Relaxed crystal structures

MgHfWO6 (R3), relaxed in r2SCAN:
{"group": "R3", "cell": {"a": 5.184, "c": 14.232}, "sites": [["W", "3a", 0, 0, 0], ["Hf", "3a", 0, 0, 0.5066], ["Mg", "3a", 0, 0, 0.2955], ["O", "9b", 0.0826, 0.3362, 0.0666], ["O", "9b", 0.6482, 0.9621, 0.5784]]}

LiNbWO6 (R3), relaxed in r2SCAN:
{"group": "R3", "cell": {"a": 5.142, "c": 13.73}, "sites": [["W", "3a", 0, 0, 0], ["Nb", "3a", 0, 0, 0.5051], ["Li", "3a", 0, 0, 0.2847], ["O", "9b", 0.0768, 0.3367, 0.0644], ["O", "9b", 0.659, 0.9519, 0.5703]]}

LiWSbO6 (R3), relaxed in r2SCAN:
{"group": "R3", "cell": {"a": 5.086, "c": 13.509}, "sites": [["W", "3a", 0, 0, 0], ["Sb", "3a", 0, 0, 0.5014], ["Li", "3a", 0, 0, 0.2834], ["O", "9b", 0.0687, 0.3364, 0.0743], ["O", "9b", 0.6586, 0.9565, 0.5797]]}

Li2MgHfNb2W3O18 (P1), relaxed in r2SCAN:
{"group": "P1", "cell": {"a": 8.961, "b": 8.908, "c": 5.505, "alpha": 105.38, "beta": 57.37, "gamma": 120.08}, "sites": [["W", "1a", 0, 0, 0], ["W", "1a", 0.3051, 0.6566, 0.004], ["W", "1a", 0.6452, 0.3272, 0.0073], ["Hf", "1a", 0.4864, -0.0072, 0.5092], ["Nb", "1a", 0.8095, 0.6598, 0.5251], ["Nb", "1a", 0.1489, 0.3388, 0.5198], ["Mg", "1a", 0.703, -0.0041, 0.8678], ["Li", "1a", 0.0262, 0.6607, 0.8636], ["Li", "1a", 0.3643, 0.3297, 0.8638], ["O", "1a", 0.0517, 0.19, 0.2136], ["O", "1a", 0.3964, 0.8565, 0.1856], ["O", "1a", 0.7266, 0.5241, 0.1986], ["O", "1a", 0.7294, 0.9356, 0.1793], ["O", "1a", 0.047, 0.593, 0.2203], ["O", "1a", 0.3868, 0.2654, 0.2065], ["O", "1a", 0.9799, 0.8527, 0.1977], ["O", "1a", 0.3121, 0.5161, 0.1915], ["O", "1a", 0.6523, 0.1904, 0.1939], ["O", "1a", 0.2747, 0.0773, 0.7254], ["O", "1a", 0.6234, 0.7486, 0.7145], ["O", "1a", 0.9553, 0.4149, 0.7189], ["O", "1a", 0.3204, 0.7688, 0.7315], ["O", "1a", 0.6609, 0.4464, 0.722], ["O", "1a", -0.0017, 0.1205, 0.7156], ["O", "1a", 0.6325, 0.1258, 0.7292], ["O", "1a", 0.9539, 0.7876, 0.7161], ["O", "1a", 0.2943, 0.4568, 0.718]]}

MgTiWO6 (R3), relaxed in r2SCAN:
{"group": "R3", "cell": {"a": 5.123, "c": 13.629}, "sites": [["W", "3a", 0, 0, 0], ["Ti", "3a", 0, 0, 0.5076], ["Mg", "3a", 0, 0, 0.2885], ["O", "9b", 0.0827, 0.3406, 0.0652], ["O", "9b", 0.6634, 0.9594, 0.5715]]}

Li2MgHfNb2W3O18 (P3), relaxed in r2SCAN:
{"group": "P3", "cell": {"a": 5.161, "c": 13.891}, "sites": [["W", "1a", 0, 0, 0], ["W", "1c", "2/3", "1/3", 0.3289], ["W", "1b", "1/3", "2/3", 0.6631], ["Hf", "1a", 0, 0, 0.4975], ["Nb", "1c", "2/3", "1/3", 0.841], ["Nb", "1b", "1/3", "2/3", 0.1696], ["Li", "1a", 0, 0, 0.2794], ["Mg", "1c", "2/3", "1/3", 0.6252], ["Li", "1b", "1/3", "2/3", 0.9508], ["O", "3d", 0.0787, 0.3364, 0.0633], ["O", "3d", 0.7383, 0.6668, 0.3925], ["O", "3d", 0.4181, 0.005, 0.732], ["O", "3d", 0.6482, 0.9619, 0.5731], ["O", "3d", 0.3257, 0.2839, 0.9045], ["O", "3d", 0.9927, 0.6184, 0.2335]]}

Li2MgHfNb2W3O18 (P3), relaxed in HSE06:
{"group": "P3", "cell": {"a": 5.167, "c": 13.888}, "sites": [["W", "1a", 0, 0, 0], ["W", "1c", "2/3", "1/3", 0.3286], ["W", "1b", "1/3", "2/3", 0.6636], ["Hf", "1a", 0, 0, 0.4981], ["Nb", "1c", "2/3", "1/3", 0.8413], ["Nb", "1b", "1/3", "2/3", 0.1698], ["Li", "1a", 0, 0, 0.2794], ["Mg", "1c", "2/3", "1/3", 0.6249], ["Li", "1b", "1/3", "2/3", 0.9509], ["O", "3d", 0.0859, 0.3362, 0.0629], ["O", "3d", 0.7449, 0.6664, 0.3919], ["O", "3d", 0.4237, 0.0044, 0.732], ["O", "3d", 0.6477, 0.9602, 0.5736], ["O", "3d", 0.3268, 0.2794, 0.9044], ["O", "3d", 0.9938, 0.6143, 0.2331]]}

Li3MgZrNb3W4O24 (R3), relaxed in r2SCAN:
{"group": "R3", "cell": {"a": 5.16, "c": 55.527}, "sites": [["W", "3a", 0, 0, 0], ["W", "3a", 0, 0, 0.749], ["W", "3a", 0, 0, 0.5], ["W", "3a", 0, 0, 0.251], ["Zr", "3a", 0, 0, 0.125], ["Nb", "3a", 0, 0, 0.3758], ["Nb", "3a", 0, 0, 0.8779], ["Nb", "3a", 0, 0, 0.6268], ["Mg", "3a", 0, 0, 0.8239], ["Li", "3a", 0, 0, 0.0701], ["Li", "3a", 0, 0, 0.5721], ["Li", "3a", 0, 0, 0.3214], ["O", "9b", 0.0787, 0.3365, 0.0158], ["O", "9b", 0.9927, 0.6188, 0.0584], ["O", "9b", 0.7361, 0.6662, 0.0982], ["O", "9b", 0.6465, 0.9624, 0.1441], ["O", "9b", 0.4178, 0.005, 0.1839], ["O", "9b", 0.3257, 0.284, 0.2271], ["O", "9b", 0.0785, 0.3364, 0.2668], ["O", "9b", 0.9925, 0.6173, 0.3094]]}

CsNbWO6 (Cc), relaxed in r2SCAN:
{"group": "Ia", "cell": {"a": 7.358, "b": 10.372, "c": 7.434, "beta": 89.73}, "sites": [["Cs", "4a", 0.255, 0.6273, 0.25], ["W", "4a", 0.2683, 0.2561, 0.0096], ["Nb", "4a", -0.0053, 0.0186, 0.2348], ["O", "4a", 0.2577, 0.3133, 0.237], ["O", "4a", 0.2462, 0.9364, 0.2297], ["O", "4a", 0.4328, 0.1269, 0.0454], ["O", "4a", 0.0693, 0.1324, 0.0454], ["O", "4a", 0.4307, 0.1249, 0.4205], ["O", "4a", 0.0681, 0.1313, 0.4214]]}

Li3MgZrNb3W4O24 (Pmm2), relaxed in r2SCAN:
{"group": "Pmm2", "cell": {"a": 6.639, "b": 6.663, "c": 9.278}, "sites": [["Mg", "1a", 0, 0, 0.0859], ["Zr", "1a", 0, 0, 0.4152], ["W", "1a", 0, 0, 0.7708], ["Li", "1d", 0.5, 0.5, 0.0776], ["Nb", "1d", 0.5, 0.5, 0.4104], ["W", "1d", 0.5, 0.5, 0.7713], ["Li", "1b", 0, 0.5, 0.9216], ["Nb", "1b", 0, 0.5, 0.5906], ["W", "1b", 0, 0.5, 0.2351], ["Li", "1c", 0.5, 0, 0.9174], ["Nb", "1c", 0.5, 0, 0.59], ["W", "1c", 0.5, 0, 0.2214], ["O", "2e", 0.2005, 0, 0.5918], ["O", "2e", 0.1952, 0, 0.9011], ["O", "2e", 0.2144, 0, 0.2565], ["O", "2f", 0.3037, 0.5, 0.5804], ["O", "2f", 0.2994, 0.5, 0.8934], ["O", "2f", 0.2866, 0.5, 0.2713], ["O", "2g", 0, 0.3132, 0.4196], ["O", "2g", 0, 0.3011, 0.1088], ["O", "2g", 0, 0.2842, 0.7298], ["O", "2h", 0.5, 0.196, 0.4187], ["O", "2h", 0.5, 0.2001, 0.0995], ["O", "2h", 0.5, 0.2153, 0.7286]]}

Li3MgZrNb3W4O24 (P2), relaxed in r2SCAN:
{"group": "P2", "cell": {"a": 4.748, "b": 17.386, "c": 5.02, "beta": 88.84}, "sites": [["Mg", "1a", 0, 0.0542, 0], ["Li", "1b", 0, 0.9497, 0.5], ["Li", "1c", 0.5, 0.5365, 0], ["Li", "1d", 0.5, 0.4412, 0.5], ["W", "1a", 0, 0.3954, 0], ["W", "1b", 0, 0.6018, 0.5], ["W", "1c", 0.5, 0.8986, 0], ["W", "1d", 0.5, 0.1019, 0.5], ["Nb", "1a", 0, 0.7177, 0], ["Nb", "1b", 0, 0.2793, 0.5], ["Zr", "1c", 0.5, 0.2224, 0], ["Nb", "1d", 0.5, 0.7821, 0.5], ["O", "2e", 0.2099, 0.3635, 0.3022], ["O", "2e", 0.1982, 0.6363, 0.8043], ["O", "2e", 0.3016, 0.8682, 0.3137], ["O", "2e", 0.2883, 0.1274, 0.8132], ["O", "2e", 0.2254, 0.294, 0.8199], ["O", "2e", 0.2383, 0.7117, 0.3278], ["O", "2e", 0.2641, 0.7939, 0.8338], ["O", "2e", 0.2635, 0.2028, 0.3493], ["O", "2e", 0.2497, 0.0415, 0.3466], ["O", "2e", 0.2474, 0.9591, 0.8598], ["O", "2e", 0.249, 0.5428, 0.3482], ["O", "2e", 0.2471, 0.4563, 0.8454]]}
